Relaxed structures: I4/mmm K2MgH4(001) on Cmm2 V2MoO8(100)

5 cells of K2MgH4(001) on 1 of V2MoO8(100), with [010] along [001]; the film is strained by +0.3% and −3.7% in the plane and +0.9% along its normal. The learned potential PET-MAD placed the film on the substrate, for up to three pairs of terminations. DFT then relaxed up to 6 Å on each side of the interface, with the rest of the substrate held and the rest of the film rigid, and the same atoms of each slab alone.

The interface (60 H, 30 K, 15 Mg, 13 Mo, 104 O and 26 V atoms), relaxed in r2SCAN+rVV10:
248
Lattice="3.9991 0 0 0 19.1983 0 0 0 56" pbc="T T F"
O 3.486 1.674 7.011
O 3.484 17.525 7.017
O 3.727 9.612 7.549
O 1.52 0.001 7.585
Mo 3.8 0.003 7.64
O 1.472 3.381 7.551
O 1.473 15.827 7.553
O 3.595 5.207 7.729
O 3.597 13.999 7.699
V 3.875 3.482 7.821
V 3.876 15.718 7.816
Mo 3.969 9.612 9.209
O 3.517 0.009 9.404
O 1.554 5.885 9.391
V 3.955 6.003 9.391
O 3.65 7.66 9.382
O 1.689 9.612 9.386
O 3.65 11.565 9.38
V 3.952 13.222 9.382
O 1.55 13.339 9.381
O 3.697 3.394 9.488
O 3.695 15.767 9.489
O 3.665 5.457 11.175
O 3.664 13.741 11.178
O 1.63 19.196 11.21
Mo 3.936 -0.001 11.301
O 1.622 3.538 11.336
O 3.606 9.604 11.305
O 1.62 15.661 11.341
O 3.609 1.826 11.428
V 0.039 3.548 11.366
V 0.038 15.648 11.368
O 3.604 17.372 11.413
O 3.535 0 13.088
O 3.65 4.011 13.088
O 1.577 5.998 13.088
V 3.973 5.99 13.088
O 3.604 7.723 13.088
O 1.603 9.599 13.088
Mo 3.897 9.599 13.088
O 3.604 11.476 13.088
O 1.577 13.2 13.088
V 3.973 13.208 13.088
O 3.65 15.187 13.088
O 1.603 0 14.915
Mo 3.897 0 14.915
O 3.604 1.877 14.915
O 1.577 3.601 14.915
V 3.973 3.609 14.915
O 3.65 5.588 14.915
O 3.535 9.599 14.915
O 3.65 13.61 14.915
O 1.577 15.597 14.915
V 3.973 15.589 14.915
O 3.604 17.322 14.915
O 3.535 0 16.742
O 3.65 4.011 16.742
O 1.577 5.998 16.742
V 3.973 5.99 16.742
O 3.604 7.723 16.742
O 1.603 9.599 16.742
Mo 3.897 9.599 16.742
O 3.604 11.476 16.742
O 1.577 13.2 16.742
V 3.973 13.208 16.742
O 3.65 15.187 16.742
O 1.603 0 18.569
Mo 3.897 0 18.569
O 3.604 1.877 18.569
O 1.577 3.601 18.569
V 3.973 3.609 18.569
O 3.65 5.588 18.569
O 3.535 9.599 18.569
O 3.65 13.61 18.569
O 1.577 15.597 18.569
V 3.973 15.589 18.569
O 3.604 17.322 18.569
O 3.535 0 20.396
O 3.65 4.011 20.396
O 1.577 5.998 20.396
V 3.973 5.99 20.396
O 3.604 7.723 20.396
O 1.603 9.599 20.396
Mo 3.897 9.599 20.396
O 3.604 11.476 20.396
O 1.577 13.2 20.396
V 3.973 13.208 20.396
O 3.65 15.187 20.396
O 1.603 0 22.223
Mo 3.897 0 22.223
O 3.604 1.877 22.223
O 1.577 3.601 22.223
V 3.973 3.609 22.223
O 3.65 5.588 22.223
O 3.535 9.599 22.223
O 3.65 13.61 22.223
O 1.577 15.597 22.223
V 3.973 15.589 22.223
O 3.604 17.322 22.223
O 3.535 0 24.05
O 3.65 4.011 24.05
O 1.577 5.998 24.05
V 3.973 5.99 24.05
O 3.604 7.723 24.05
O 1.603 9.599 24.05
Mo 3.897 9.599 24.05
O 3.604 11.476 24.05
O 1.577 13.2 24.05
V 3.973 13.208 24.05
O 3.65 15.187 24.05
O 1.575 3.559 25.829
V 3.988 3.586 25.814
O 1.575 15.64 25.828
V 3.989 15.612 25.814
O 1.587 0 25.91
Mo 3.883 0 25.85
O 3.582 1.848 25.872
O 3.652 5.524 25.895
O 3.581 9.6 25.856
O 3.652 13.675 25.896
O 3.582 17.351 25.873
O 3.655 3.822 27.681
O 1.58 5.927 27.716
V 3.978 5.991 27.687
O 3.644 7.67 27.685
O 1.657 9.602 27.749
O 3.643 11.531 27.688
V 3.978 13.212 27.69
O 1.58 13.275 27.718
O 3.655 15.377 27.68
O 3.535 0.001 27.775
Mo 3.94 9.602 27.827
V 3.95 3.725 29.435
V 3.951 15.482 29.436
Mo 3.88 0.003 29.539
O 3.671 5.495 29.49
O 3.641 9.598 29.529
O 3.671 13.71 29.49
O 1.561 3.659 29.637
O 1.562 15.546 29.636
O 1.612 0.002 29.742
O 3.628 1.834 29.774
O 3.629 17.367 29.773
K 1.719 6.068 31.161
K 1.719 13.137 31.16
H 3.645 3.836 31.273
K 1.675 9.602 31.314
H 3.646 15.368 31.271
H 3.613 0.002 31.441
K 1.731 1.967 31.609
K 1.731 17.237 31.609
H 3.703 7.751 31.712
H 3.703 11.453 31.71
H 1.695 0.003 33.525
H 3.701 1.924 33.457
H 1.696 3.817 33.471
Mg 3.696 3.906 33.542
H 3.694 5.745 33.531
H 3.695 13.46 33.531
Mg 3.697 15.299 33.543
H 1.696 15.389 33.472
H 3.701 17.281 33.457
Mg 3.696 0.003 33.617
H 1.697 7.672 33.628
Mg 3.696 7.72 33.574
H 1.697 11.534 33.627
Mg 3.696 11.486 33.573
H 3.696 9.603 33.783
K 1.693 1.961 35.515
H 3.693 3.789 35.527
K 1.694 5.779 35.488
K 1.696 9.603 35.544
K 1.695 13.426 35.488
H 3.694 15.416 35.528
K 1.693 17.245 35.516
H 3.693 0.004 35.555
H 3.695 7.603 35.616
H 3.695 11.603 35.615
H 1.691 1.924 38.319
H 1.691 5.763 38.319
H 1.691 9.603 38.319
H 1.691 13.443 38.319
H 1.691 17.282 38.319
K 3.691 0.004 38.36
K 3.691 3.844 38.36
K 3.691 7.683 38.36
K 3.691 11.523 38.36
K 3.691 15.363 38.36
H 1.692 0.004 40.332
Mg 1.691 1.924 40.333
H 3.691 1.923 40.332
H 1.692 3.843 40.332
Mg 1.691 5.764 40.333
H 3.691 5.763 40.332
H 1.692 7.683 40.332
Mg 1.691 9.603 40.333
H 3.691 9.603 40.332
H 1.692 11.523 40.332
Mg 1.691 13.443 40.333
H 3.691 13.442 40.332
H 1.692 15.362 40.332
Mg 1.691 17.283 40.333
H 3.691 17.282 40.332
K 3.691 0.004 42.304
H 1.692 1.924 42.346
K 3.691 3.844 42.304
H 1.692 5.763 42.346
K 3.691 7.683 42.304
H 1.692 9.603 42.346
K 3.691 11.523 42.304
H 1.692 13.443 42.346
K 3.691 15.363 42.304
H 1.692 17.282 42.346
H 3.687 0.002 45.063
K 1.687 1.921 45.121
H 3.687 3.842 45.063
K 1.687 5.761 45.121
H 3.687 7.681 45.063
K 1.687 9.601 45.121
H 3.687 11.521 45.063
K 1.687 13.44 45.121
H 3.687 15.361 45.063
K 1.687 17.28 45.121
H 1.689 0.004 47.063
Mg 3.687 0.001 47.074
H 3.692 1.922 47.052
H 1.689 3.844 47.063
Mg 3.687 3.841 47.074
H 3.692 5.762 47.052
H 1.689 7.684 47.063
Mg 3.687 7.681 47.074
H 3.692 9.602 47.052
H 1.689 11.523 47.063
Mg 3.687 11.52 47.074
H 3.692 13.441 47.052
H 1.689 15.363 47.063
Mg 3.687 15.36 47.074
H 3.692 17.281 47.052
K 1.688 1.919 49.041
K 1.688 5.758 49.041
K 1.688 9.598 49.041
K 1.688 13.438 49.041
K 1.688 17.277 49.041
H 3.683 3.838 49.064
H 3.683 7.677 49.064
H 3.683 11.517 49.064
H 3.683 15.357 49.064
H 3.683 19.196 49.064

The strained slab of I4/mmm K2MgH4(001) alone (60 H, 30 K and 15 Mg atoms), relaxed in r2SCAN+rVV10:
105
Lattice="3.9991 0 0 0 19.1983 0 0 0 30.72" pbc="T T F"
H 3.674 0.004 6.602
K 1.675 1.924 6.637
H 3.674 3.845 6.602
K 1.675 5.766 6.637
H 3.674 7.685 6.603
K 1.675 9.604 6.639
H 3.675 11.524 6.603
K 1.675 13.444 6.637
H 3.675 15.363 6.602
K 1.675 17.282 6.637
H 1.675 0.005 8.609
Mg 3.675 0.005 8.609
H 3.675 1.925 8.612
H 1.675 3.845 8.61
Mg 3.675 3.845 8.608
H 3.674 5.764 8.613
H 1.675 7.685 8.61
Mg 3.674 7.684 8.61
H 3.675 9.605 8.614
H 1.675 11.525 8.611
Mg 3.675 11.524 8.61
H 3.675 13.444 8.614
H 1.676 15.364 8.61
Mg 3.675 15.364 8.61
H 3.675 17.283 8.614
H 3.675 0.005 10.618
K 1.675 1.925 10.576
H 3.675 3.845 10.617
K 1.675 5.764 10.577
H 3.674 7.684 10.619
K 1.675 9.604 10.577
H 3.675 11.524 10.619
K 1.676 13.444 10.577
H 3.675 15.364 10.619
K 1.675 17.284 10.576
H 1.676 1.925 13.342
H 1.676 5.764 13.342
H 1.676 9.604 13.342
H 1.676 13.444 13.342
H 1.676 17.284 13.342
K 3.676 0.005 13.383
K 3.676 3.845 13.383
K 3.676 7.685 13.383
K 3.676 11.524 13.383
K 3.676 15.364 13.383
H 1.676 0.005 15.355
Mg 1.676 1.925 15.356
H 3.676 1.925 15.355
H 1.676 3.844 15.355
Mg 1.676 5.765 15.356
H 3.676 5.764 15.355
H 1.676 7.684 15.355
Mg 1.676 9.604 15.356
H 3.676 9.604 15.355
H 1.676 11.524 15.355
Mg 1.676 13.444 15.356
H 3.676 13.444 15.355
H 1.676 15.363 15.355
Mg 1.676 17.284 15.356
H 3.676 17.283 15.355
K 3.676 0.005 17.328
K 3.676 3.845 17.328
K 3.676 7.685 17.328
K 3.676 11.524 17.328
K 3.676 15.364 17.328
H 1.676 1.925 17.369
H 1.676 5.765 17.369
H 1.676 9.604 17.369
H 1.676 13.444 17.369
H 1.676 17.284 17.369
H 3.672 0.003 20.086
K 1.671 1.922 20.144
H 3.672 3.843 20.086
K 1.671 5.762 20.144
H 3.672 7.683 20.086
K 1.671 9.602 20.144
H 3.672 11.522 20.086
K 1.671 13.441 20.144
H 3.672 15.362 20.086
K 1.671 17.281 20.144
H 1.674 0.005 22.086
Mg 3.672 0.003 22.097
H 3.677 1.923 22.075
H 1.674 3.845 22.086
Mg 3.672 3.842 22.097
H 3.677 5.763 22.075
H 1.674 7.685 22.086
Mg 3.672 7.682 22.097
H 3.677 9.603 22.075
H 1.674 11.524 22.086
Mg 3.672 11.522 22.097
H 3.677 13.442 22.075
H 1.674 15.364 22.086
Mg 3.672 15.361 22.097
H 3.677 17.282 22.075
H 3.668 -0.001 24.087
K 1.672 1.92 24.064
H 3.668 3.839 24.087
K 1.672 5.759 24.064
H 3.668 7.678 24.087
K 1.672 9.599 24.064
H 3.668 11.518 24.087
K 1.672 13.439 24.064
H 3.668 15.358 24.087
K 1.672 17.279 24.064
